Relaxed structures from a DFT study of these cases:
- MoOCl4 adsorbed on a full inhibitor layer of acetic acid (bound by AcOH → C2H3O2* + ½ H2; 5.6 per nm²) on bare TiN(100)
- the reaction [C2H3O2]* + MoOCl4 → Cl* + [C2H3O2]MoOCl3* at a full inhibitor layer of acetic acid (bound by AcOH → C2H3O2* + ½ H2; 5.6 per nm²) on bare TiN(100)
- MoOCl4 adsorbed on a full inhibitor layer of acetic acid (bound by AcOH → C2H3O2* + ½ H2; 5.6 per nm²), less one molecule per cell, on bare TiN(100)

They can include metastable forms and reference structures, such as a clean host or a free molecule. Learned potentials proposed many of the starting structures, and made any amorphous part.

A slab (C18Cl4H27MoN80O19Ti80), relaxed in r2SCAN+rVV10 with the first 80 atoms held:
229
Lattice="13.3585 0 0 0 13.3585 0 0 0 25" pbc="T T F"
N 0 0 6
N 6.679 0 6
Ti 4.676 0.668 6
Ti 11.355 0.668 6
N 2.672 1.336 6
N 9.351 1.336 6
Ti 0.668 2.004 6
Ti 7.347 2.004 6
N 5.343 2.672 6
N 12.023 2.672 6
Ti 3.34 3.34 6
Ti 10.019 3.34 6
N 1.336 4.008 6
N 8.015 4.008 6
Ti 6.011 4.676 6
Ti 12.691 4.676 6
N 4.008 5.343 6
N 10.687 5.343 6
Ti 2.004 6.011 6
Ti 8.683 6.011 6
N 0 6.679 6
N 6.679 6.679 6
Ti 4.676 7.347 6
Ti 11.355 7.347 6
N 2.672 8.015 6
N 9.351 8.015 6
Ti 0.668 8.683 6
Ti 7.347 8.683 6
N 5.343 9.351 6
N 12.023 9.351 6
Ti 3.34 10.019 6
Ti 10.019 10.019 6
N 1.336 10.687 6
N 8.015 10.687 6
Ti 6.011 11.355 6
Ti 12.691 11.355 6
N 4.008 12.023 6
N 10.687 12.023 6
Ti 2.004 12.691 6
Ti 8.683 12.691 6
Ti 0 0 8.112
Ti 6.679 0 8.112
N 4.676 0.668 8.112
N 11.355 0.668 8.112
Ti 2.672 1.336 8.112
Ti 9.351 1.336 8.112
N 0.668 2.004 8.112
N 7.347 2.004 8.112
Ti 5.343 2.672 8.112
Ti 12.023 2.672 8.112
N 3.34 3.34 8.112
N 10.019 3.34 8.112
Ti 1.336 4.008 8.112
Ti 8.015 4.008 8.112
N 6.011 4.676 8.112
N 12.691 4.676 8.112
Ti 4.008 5.343 8.112
Ti 10.687 5.343 8.112
N 2.004 6.011 8.112
N 8.683 6.011 8.112
Ti 0 6.679 8.112
Ti 6.679 6.679 8.112
N 4.676 7.347 8.112
N 11.355 7.347 8.112
Ti 2.672 8.015 8.112
Ti 9.351 8.015 8.112
N 0.668 8.683 8.112
N 7.347 8.683 8.112
Ti 5.343 9.351 8.112
Ti 12.023 9.351 8.112
N 3.34 10.019 8.112
N 10.019 10.019 8.112
Ti 1.336 10.687 8.112
Ti 8.015 10.687 8.112
N 6.011 11.355 8.112
N 12.691 11.355 8.112
Ti 4.008 12.023 8.112
Ti 10.687 12.023 8.112
N 2.004 12.691 8.112
N 8.683 12.691 8.112
Ti 4.676 0.672 10.215
Ti 11.353 0.669 10.246
Ti 0.659 2.006 10.232
Ti 7.362 1.995 10.223
N 5.348 2.671 10.243
Ti 3.338 3.347 10.213
Ti 10.021 3.333 10.248
Ti 6.015 4.675 10.209
Ti 12.688 4.674 10.244
Ti 2 6.013 10.224
Ti 8.685 6 10.225
Ti 11.36 7.343 10.226
Ti 4.667 7.357 10.22
Ti 0.665 8.69 10.222
Ti 7.347 8.674 10.22
Ti 3.342 10.022 10.227
Ti 10.013 10.011 10.219
N 1.339 10.692 10.249
Ti 6.013 11.353 10.214
Ti 12.689 11.362 10.217
Ti 2.007 12.7 10.217
Ti 8.685 12.691 10.234
N 0 0.003 10.266
N 2.671 1.344 10.253
N 9.357 1.332 10.258
N 12.02 2.671 10.266
N 1.333 4.009 10.262
N 8.018 4 10.263
N 4.008 5.349 10.252
N 10.687 5.34 10.269
N 0.001 6.68 10.262
N 6.677 6.678 10.252
N 2.667 8.02 10.259
N 9.351 8.006 10.256
N 5.343 9.352 10.256
N 12.02 9.352 10.258
N 8.014 10.683 10.252
N 4.008 12.025 10.252
N 10.684 12.021 10.257
N 6.681 13.356 10.258
N 6.008 4.675 12.233
N 6.01 11.354 12.239
N 12.691 11.359 12.246
N 11.368 0.643 12.344
N 4.664 0.703 12.273
N 0.659 1.993 12.288
N 7.352 1.973 12.279
Ti 5.349 2.672 12.349
N 3.372 3.359 12.275
N 10.007 3.352 12.341
N 2.017 5.993 12.291
N 8.651 5.989 12.297
N 4.657 7.38 12.282
N 11.378 7.364 12.285
N 7.355 8.645 12.282
N 0.654 8.72 12.286
N 9.988 9.994 12.278
N 2.038 12.713 12.271
N 8.673 12.668 12.346
Ti 9.344 1.305 12.384
Ti 2.677 1.361 12.37
Ti 12.021 2.673 12.375
Ti 1.348 4.013 12.384
Ti 8.009 3.99 12.392
N 12.699 4.687 12.355
Ti 4.015 5.348 12.36
Ti 10.678 5.344 12.399
Ti 0.005 6.682 12.382
Ti 6.672 6.668 12.361
Ti 2.666 8.029 12.376
Ti 9.34 7.997 12.374
Ti 5.343 9.358 12.373
Ti 12.019 9.365 12.378
N 3.345 10.028 12.351
Ti 1.342 10.691 12.357
Ti 8.016 10.675 12.366
Ti 4.008 12.035 12.366
Ti 10.688 12.017 12.373
Ti 0.007 13.347 12.398
Ti 6.675 13.348 12.38
O 5.613 2.824 14.339
O 1.256 10.983 14.341
O 9.428 1.309 14.411
O 2.552 1.69 14.382
O 1.591 3.717 14.364
O 7.616 3.829 14.383
O 4.31 5.575 14.368
O 10.537 5.723 14.372
O 6.314 6.583 14.37
O 0.306 6.906 14.375
O 9.496 7.708 14.379
O 2.322 7.893 14.383
O 5.688 9.527 14.381
O 11.8 9.676 14.379
O 7.717 10.483 14.356
O 10.77 11.666 14.368
O 4.271 12.276 14.365
O 0.308 13.01 14.384
O 6.289 13.249 14.362
Cl 12.025 2.706 14.84
C 5.242 6.218 14.936
C 11.143 10.605 14.949
C 0.918 12.051 14.938
C 5.218 12.896 14.939
C 2.056 2.703 14.962
C 6.588 3.357 14.953
C 10.082 6.742 14.963
C 1.281 7.462 14.961
C 6.712 10.002 14.956
Mo 10.171 1.462 15.964
H 4.631 7.636 16.334
H 9.878 9.725 16.339
H 4.659 0.937 16.369
C 6.495 3.414 16.442
C 5.041 6.621 16.363
C 10.295 6.836 16.438
C 1.164 7.665 16.439
C 10.736 10.402 16.371
C 1.277 12.138 16.388
C 5.046 13.272 16.373
C 1.966 2.695 16.455
C 6.758 9.988 16.453
H 11.204 7.424 16.589
H 0.637 8.612 16.588
H 2.197 11.583 16.554
H 0.962 2.343 16.713
H 5.451 3.462 16.746
H 1.366 13.174 16.703
H 6.937 2.497 16.847
H 2.075 3.705 16.844
H 7.069 4.249 16.835
H 7.259 9.065 16.76
H 7.341 10.832 16.819
H 10.436 11.336 16.835
H 2.698 2.02 16.893
H 10.441 5.847 16.863
H 4.327 5.967 16.859
H 5.988 6.651 16.898
H 0.574 6.868 16.888
H 9.47 7.36 16.918
H 2.144 7.744 16.903
H 11.528 9.911 16.936
H 5.753 9.987 16.871
H 4.321 12.629 16.865
H 6.006 13.281 16.887
H 0.479 11.679 16.975
Cl 11.83 0.294 17.057
Cl 8.558 0.24 17.174
Cl 9.759 3.337 17.202

A slab (C18Cl4H27MoN80O19Ti80, net moment 2 μB), relaxed in r2SCAN+rVV10 with the first 80 atoms held:
229
Lattice="13.3585 0 0 0 13.3585 0 0 0 25" pbc="T T F"
N 0 0 6
N 6.679 0 6
Ti 4.676 0.668 6
Ti 11.355 0.668 6
N 2.672 1.336 6
N 9.351 1.336 6
Ti 0.668 2.004 6
Ti 7.347 2.004 6
N 5.343 2.672 6
N 12.023 2.672 6
Ti 3.34 3.34 6
Ti 10.019 3.34 6
N 1.336 4.008 6
N 8.015 4.008 6
Ti 6.011 4.676 6
Ti 12.691 4.676 6
N 4.008 5.343 6
N 10.687 5.343 6
Ti 2.004 6.011 6
Ti 8.683 6.011 6
N 0 6.679 6
N 6.679 6.679 6
Ti 4.676 7.347 6
Ti 11.355 7.347 6
N 2.672 8.015 6
N 9.351 8.015 6
Ti 0.668 8.683 6
Ti 7.347 8.683 6
N 5.343 9.351 6
N 12.023 9.351 6
Ti 3.34 10.019 6
Ti 10.019 10.019 6
N 1.336 10.687 6
N 8.015 10.687 6
Ti 6.011 11.355 6
Ti 12.691 11.355 6
N 4.008 12.023 6
N 10.687 12.023 6
Ti 2.004 12.691 6
Ti 8.683 12.691 6
Ti 0 0 8.112
Ti 6.679 0 8.112
N 4.676 0.668 8.112
N 11.355 0.668 8.112
Ti 2.672 1.336 8.112
Ti 9.351 1.336 8.112
N 0.668 2.004 8.112
N 7.347 2.004 8.112
Ti 5.343 2.672 8.112
Ti 12.023 2.672 8.112
N 3.34 3.34 8.112
N 10.019 3.34 8.112
Ti 1.336 4.008 8.112
Ti 8.015 4.008 8.112
N 6.011 4.676 8.112
N 12.691 4.676 8.112
Ti 4.008 5.343 8.112
Ti 10.687 5.343 8.112
N 2.004 6.011 8.112
N 8.683 6.011 8.112
Ti 0 6.679 8.112
Ti 6.679 6.679 8.112
N 4.676 7.347 8.112
N 11.355 7.347 8.112
Ti 2.672 8.015 8.112
Ti 9.351 8.015 8.112
N 0.668 8.683 8.112
N 7.347 8.683 8.112
Ti 5.343 9.351 8.112
Ti 12.023 9.351 8.112
N 3.34 10.019 8.112
N 10.019 10.019 8.112
Ti 1.336 10.687 8.112
Ti 8.015 10.687 8.112
N 6.011 11.355 8.112
N 12.691 11.355 8.112
Ti 4.008 12.023 8.112
Ti 10.687 12.023 8.112
N 2.004 12.691 8.112
N 8.683 12.691 8.112
Ti 4.676 0.673 10.216
Ti 11.344 0.672 10.243
Ti 0.659 2.005 10.232
Ti 7.371 1.992 10.221
N 5.35 2.671 10.246
Ti 3.337 3.347 10.213
Ti 10.019 3.328 10.241
Ti 6.014 4.674 10.209
Ti 12.687 4.674 10.246
Ti 2 6.012 10.225
Ti 8.686 6 10.225
Ti 11.36 7.344 10.225
Ti 4.666 7.357 10.22
Ti 0.665 8.689 10.222
Ti 7.346 8.673 10.218
Ti 3.341 10.022 10.227
Ti 10.012 10.011 10.219
N 1.338 10.692 10.249
Ti 6.013 11.353 10.214
Ti 12.689 11.362 10.217
Ti 2.008 12.7 10.216
Ti 8.687 12.695 10.225
N 13.356 0.003 10.267
N 2.67 1.344 10.252
N 9.356 1.331 10.268
N 12.02 2.672 10.265
N 1.332 4.009 10.262
N 8.017 4.001 10.262
N 4.008 5.349 10.252
N 10.687 5.338 10.269
N 0.001 6.68 10.261
N 6.677 6.677 10.25
N 2.667 8.019 10.258
N 9.351 8.006 10.255
N 5.343 9.352 10.256
N 12.02 9.353 10.258
N 8.015 10.685 10.255
N 4.009 12.025 10.252
N 10.685 12.02 10.257
N 6.68 13.356 10.257
N 6.007 4.676 12.233
N 6.009 11.353 12.239
N 12.69 11.359 12.246
N 11.367 0.643 12.335
N 4.664 0.703 12.271
N 0.657 1.992 12.29
N 7.358 1.97 12.275
Ti 5.343 2.675 12.349
N 3.374 3.359 12.275
N 10.006 3.352 12.329
N 2.017 5.993 12.29
N 8.651 5.988 12.297
N 4.657 7.38 12.281
N 11.378 7.363 12.286
N 7.355 8.647 12.281
N 0.654 8.72 12.287
N 9.987 9.995 12.277
N 2.035 12.713 12.269
N 8.673 12.669 12.332
Ti 2.677 1.361 12.368
Ti 12.02 2.672 12.37
Ti 1.348 4.013 12.383
Ti 8.01 3.994 12.384
N 12.698 4.687 12.355
Ti 4.016 5.35 12.361
Ti 10.683 5.35 12.398
Ti 0.006 6.682 12.381
Ti 6.672 6.669 12.359
Ti 2.665 8.03 12.376
Ti 9.34 7.996 12.371
Ti 5.342 9.358 12.372
Ti 12.019 9.365 12.378
N 3.344 10.027 12.351
Ti 1.34 10.69 12.357
Ti 8.013 10.667 12.367
Ti 4.007 12.034 12.364
Ti 10.687 12.016 12.369
Ti 0.012 13.346 12.399
Ti 6.675 13.346 12.375
Ti 9.343 1.309 12.533
O 5.619 2.821 14.337
O 1.259 10.984 14.34
O 9.442 1.312 14.391
O 2.554 1.689 14.379
O 1.598 3.719 14.366
O 7.618 3.835 14.38
O 4.313 5.576 14.372
O 10.538 5.723 14.373
O 6.317 6.586 14.368
O 0.314 6.889 14.378
O 9.495 7.707 14.378
O 2.33 7.878 14.38
O 5.687 9.528 14.382
O 11.795 9.675 14.377
O 7.717 10.482 14.355
O 10.77 11.668 14.364
O 4.266 12.279 14.364
O 0.31 13.01 14.384
O 6.286 13.248 14.357
Cl 12.032 2.714 14.841
C 6.592 3.361 14.949
C 5.248 6.217 14.938
C 11.142 10.607 14.946
C 0.923 12.052 14.937
C 5.213 12.901 14.935
C 2.061 2.702 14.962
C 10.083 6.743 14.962
C 1.311 7.403 14.964
C 6.71 10.003 14.956
Mo 10.191 1.496 16.04
H 4.743 0.983 16.358
C 6.497 3.423 16.439
C 5.053 6.611 16.369
C 10.296 6.846 16.437
H 4.542 7.578 16.352
H 9.913 9.698 16.353
C 10.742 10.41 16.371
C 1.287 12.14 16.385
C 5.044 13.29 16.366
C 1.975 2.689 16.454
C 1.3 7.433 16.461
C 6.757 9.994 16.453
H 2.223 11.607 16.539
H 11.122 7.544 16.591
H 0.972 2.335 16.713
H 5.452 3.467 16.741
H 1.353 13.175 16.707
H 6.941 2.509 16.847
H 2.082 3.699 16.847
H 7.065 4.263 16.83
H 1.955 6.636 16.82
H 0.298 7.26 16.845
H 1.701 8.382 16.816
H 7.284 9.086 16.762
H 7.322 10.853 16.814
H 10.408 11.34 16.821
H 4.265 12.704 16.846
H 2.71 2.015 16.887
H 4.422 5.894 16.889
H 10.557 5.879 16.854
H 6.009 6.732 16.875
H 9.414 7.262 16.924
H 5.754 9.97 16.872
H 11.556 9.962 16.942
H 5.994 13.226 16.894
H 0.508 11.651 16.974
Cl 11.856 0.296 17.066
Cl 8.547 0.252 17.184
Cl 9.779 3.397 17.218
